Relaxed surfaces of Os3Hf2Ga2 (I4/mmm)

Miller indices refer to the conventional cell with roughly a = 3.2 Å, c = 21.5 Å. A slab's termination, or an adsorbate's site, needn't be the most stable one. Unless it was free, the lattice is the bulk crystal's, which may come from another functional.

A (001) slab (2 Ga, 2 Hf and 3 Os atoms), relaxed in RPBE:
7
Lattice="3.2816 0 0 0 3.2816 0 0 0 24.2273" pbc="T T F"
Ga 0 0 7.522
Os 1.641 1.641 8.824
Hf 0 0 10.476
Os 1.641 1.641 12.114
Hf 0 0 13.751
Os 1.641 1.641 15.403
Ga 0 0 16.706

A (001) slab with CO added as an adsorbate (1 C, 8 Ga, 8 Hf, 1 O and 12 Os atoms), relaxed in RPBE with the first 16 atoms held:
30
Lattice="6.5632 0 0 0 6.5632 0 0 0 24.2273" pbc="T T F"
Ga 0 0 6.272
Ga 3.282 0 6.272
Ga 0 3.282 6.272
Ga 3.282 3.282 6.272
Os 1.641 1.641 7.574
Os 4.922 1.641 7.574
Os 1.641 4.922 7.574
Os 4.922 4.922 7.574
Hf 0 0 9.226
Hf 3.282 0 9.226
Hf 0 3.282 9.226
Hf 3.282 3.282 9.226
Os 1.641 1.641 10.864
Os 4.922 1.641 10.864
Os 1.641 4.922 10.864
Os 4.922 4.922 10.864
Hf 0.036 0.036 12.515
Hf 3.246 0.036 12.515
Hf 0.036 3.246 12.515
Hf 3.246 3.246 12.515
Os 4.921 1.641 14.067
Os 1.64 4.922 14.068
Os 4.922 4.922 14.182
Ga 3.38 3.381 15.496
Ga 6.465 3.379 15.494
Ga 3.38 6.464 15.496
Ga 6.465 6.466 15.494
Os 1.642 1.641 15.729
C 1.637 1.641 17.583
O 1.634 1.641 18.755

A (001) slab (8 Ga, 8 Hf and 12 Os atoms), relaxed in RPBE with the first 16 atoms held:
28
Lattice="6.5632 0 0 0 6.5632 0 0 0 24.2273" pbc="T T F"
Ga 0 0 6.272
Ga 3.282 0 6.272
Ga 0 3.282 6.272
Ga 3.282 3.282 6.272
Os 1.641 1.641 7.574
Os 4.922 1.641 7.574
Os 1.641 4.922 7.574
Os 4.922 4.922 7.574
Hf 0 0 9.226
Hf 3.282 0 9.226
Hf 0 3.282 9.226
Hf 3.282 3.282 9.226
Os 1.641 1.641 10.864
Os 4.922 1.641 10.864
Os 1.641 4.922 10.864
Os 4.922 4.922 10.864
Hf 3.282 -0.001 12.507
Hf 6.562 -0.001 12.507
Hf 3.282 3.282 12.507
Hf 6.562 3.282 12.507
Os 4.922 4.922 14.15
Os 1.642 1.641 14.153
Os 4.921 1.641 14.15
Os 1.64 4.922 14.15
Ga 0 0.001 15.465
Ga 0 3.281 15.465
Ga 3.282 3.283 15.467
Ga 3.282 6.562 15.467
